Crystal record: Hf5W4 (P-3m1)

This crystal was derived from V5W4 (P-3m1; itself a constructed crystal) by replacing V by Cr, then replacing Cr by Hf.

Structure relaxed by PBEsol in the program VASP. Relaxed separately: the machine-learned potential PET-OMat-S.

Computing times, on virtual CPUs of a shared Intel Xeon server
Method | k-points | One run
PBEsol (VASP) | 8×8×4 | 3.5 min on 1 CPU
r2SCAN (VASP) | 8×8×4 | 3.6 min on 2 CPUs
MS-PBEl (VASP) | 8×8×4 | 3.3 min on 2 CPUs
PET-OMat-S | n/a | under 1 s on 1 CPU
One run is the wall time to compute the 9-atom cell from scratch, at fixed geometry with those k-points, plus any analysis of its bands, orbitals and charges, which differs between methods.

The density of states is a broadened average over interpolated bands, and can be 20% or more from the value at the Fermi level itself.

Property | PBEsol | PET-OMat-S
Formation energy (eV/atom) | 0.109 | 0.119
Volume per atom (Å³) | 18.42 | 19.15
Bulk modulus (GPa) | n/a | 145
Density of states at E_F (states/eV per atom) | 1.20 | n/a

It has no band gap in PBEsol, and the states at the Fermi level are mainly W d and Hf d.

At 0 K, PET-OMat-S finds no imaginary vibration in a supercell of 72 atoms. In PBEsol it is unstable against its elements.

Trigonal, P-3m1 (No. 164), with a = 4.732 Å, c = 8.547 Å
Hf 1a (0, 0, 0), 2d (1/3, 2/3, 0.218), 2d (2/3, 1/3, 0.421)
W 2c (0, 0, 0.350), 2d (2/3, 1/3, 0.097)